Relaxed structures: ZrTa2AlC2

One point defect at a time was put into ZrTa2AlC2: Zr-on-Al antisite; Zr vacancy; O interstitial. The perfect cell has 48 atoms. Its lattice was held, and the atoms relaxed.

A neutral Zr-on-Al antisite in ZrTa2AlC2 (P63/mmc), 48-atom cell, relaxed in r2SCAN:
{"group": "P-6m2", "cell": {"a": 6.326, "c": 19.283}, "sites": [["Al", "1f", "2/3", "1/3", 0.5], ["Al", "3j", 0.157, 0.3139, 0], ["Al", "3k", 0.1671, 0.3341, 0.5], ["C", "2g", 0, 0, 0.1797], ["C", "2h", "1/3", "2/3", 0.3279], ["C", "6n", 0.0028, 0.5014, 0.1775], ["C", "6n", 0.333, 0.1665, 0.3279], ["Ta", "2g", 0, 0, 0.3881], ["Ta", "2h", "1/3", "2/3", 0.1149], ["Ta", "6n", 0.3305, 0.1652, 0.1194], ["Ta", "6n", 0.5001, 0.0002, 0.3881], ["Zr", "1e", "2/3", "1/3", 0], ["Zr", "2i", "2/3", "1/3", 0.2534], ["Zr", "6n", 0.1672, 0.3345, 0.2536]]}

A neutral Zr-on-Al antisite in ZrTa2AlC2 (P63/mmc), 48-atom cell, relaxed in PBEsol:
{"group": "P-6m2", "cell": {"a": 6.292, "c": 19.192}, "sites": [["Al", "1b", 0, 0, 0.5], ["Al", "3j", 0.0166, 0.5083, 0], ["Al", "3k", 0.5004, 0.0007, 0.5], ["C", "2h", "1/3", "2/3", 0.1794], ["C", "2i", "2/3", "1/3", 0.3273], ["C", "6n", 0.1668, 0.3336, 0.3273], ["C", "6n", 0.3361, 0.168, 0.1775], ["Ta", "2h", "1/3", "2/3", 0.3874], ["Ta", "2i", "2/3", "1/3", 0.1153], ["Ta", "6n", 0.168, 0.336, 0.1192], ["Ta", "6n", 0.3332, 0.1666, 0.3874], ["Zr", "1a", 0, 0, 0], ["Zr", "2g", 0, 0, 0.2529], ["Zr", "6n", 0.5005, 0.0011, 0.2531]]}

A neutral Zr vacancy in ZrTa2AlC2 (P63/mmc), 48-atom cell, relaxed in r2SCAN:
{"group": "P-3m1", "cell": {"a": 6.326, "c": 19.283}, "sites": [["Al", "2c", 0, 0, 0.2493], ["Al", "6i", 0.0073, 0.5037, 0.2494], ["C", "2d", "1/3", "2/3", 0.074], ["C", "2d", "1/3", "2/3", 0.4243], ["C", "6i", 0.167, 0.3341, 0.5758], ["C", "6i", 0.1706, 0.3411, 0.9218], ["Ta", "2d", "1/3", "2/3", 0.6369], ["Ta", "2d", "1/3", "2/3", 0.8625], ["Ta", "6i", 0.1635, 0.327, 0.1325], ["Ta", "6i", 0.1666, 0.3332, 0.3642], ["Zr", "1b", 0, 0, 0.5], ["Zr", "3e", 0, 0.5, 0], ["Zr", "3f", 0, 0.5, 0.5]]}

A neutral Zr vacancy in ZrTa2AlC2 (P63/mmc), 48-atom cell, relaxed in PBEsol:
{"group": "P-3m1", "cell": {"a": 6.292, "c": 19.192}, "sites": [["Al", "2c", 0, 0, 0.2493], ["Al", "6i", 0.006, 0.503, 0.2493], ["C", "2d", "1/3", "2/3", 0.0737], ["C", "2d", "1/3", "2/3", 0.4247], ["C", "6i", 0.167, 0.334, 0.5754], ["C", "6i", 0.1698, 0.3397, 0.9226], ["Ta", "2d", "1/3", "2/3", 0.6363], ["Ta", "2d", "1/3", "2/3", 0.8634], ["Ta", "6i", 0.1638, 0.3276, 0.1323], ["Ta", "6i", 0.1666, 0.3332, 0.3646], ["Zr", "1b", 0, 0, 0.5], ["Zr", "3e", 0, 0.5, 0], ["Zr", "3f", 0, 0.5, 0.5]]}

A neutral O interstitial in ZrTa2AlC2 (P63/mmc), 48-atom cell, relaxed in r2SCAN:
{"group": "P-6m2", "cell": {"a": 6.326, "c": 19.283}, "sites": [["Al", "1c", "1/3", "2/3", 0], ["Al", "1d", "1/3", "2/3", 0.5], ["Al", "3j", 0.3336, 0.1668, 0], ["Al", "3k", 0.3138, 0.1569, 0.5], ["C", "2g", 0, 0, 0.3246], ["C", "2i", "2/3", "1/3", 0.1737], ["C", "6n", 0.1666, 0.3332, 0.1742], ["C", "6n", 0.5009, 0.0018, 0.3247], ["O", "1f", "2/3", "1/3", 0.5], ["Ta", "2g", 0, 0, 0.1135], ["Ta", "2i", "2/3", "1/3", 0.3854], ["Ta", "6n", 0.0002, 0.5001, 0.1138], ["Ta", "6n", 0.1665, 0.3331, 0.3854], ["Zr", "2h", "1/3", "2/3", 0.2496], ["Zr", "6n", 0.3329, 0.1665, 0.2495]]}

A neutral O interstitial in ZrTa2AlC2 (P63/mmc), 48-atom cell, relaxed in PBEsol:
{"group": "P-6m2", "cell": {"a": 6.292, "c": 19.192}, "sites": [["Al", "1c", "1/3", "2/3", 0], ["Al", "1d", "1/3", "2/3", 0.5], ["Al", "3j", 0.3335, 0.1668, 0], ["Al", "3k", 0.312, 0.156, 0.5], ["C", "2g", 0, 0, 0.3244], ["C", "2i", "2/3", "1/3", 0.1741], ["C", "6n", 0.1666, 0.3331, 0.1746], ["C", "6n", 0.5009, 0.0018, 0.3245], ["O", "1f", "2/3", "1/3", 0.5], ["Ta", "2g", 0, 0, 0.114], ["Ta", "2i", "2/3", "1/3", 0.3852], ["Ta", "6n", 0.0002, 0.5001, 0.1143], ["Ta", "6n", 0.1666, 0.3332, 0.3849], ["Zr", "2h", "1/3", "2/3", 0.2497], ["Zr", "6n", 0.333, 0.1665, 0.2495]]}
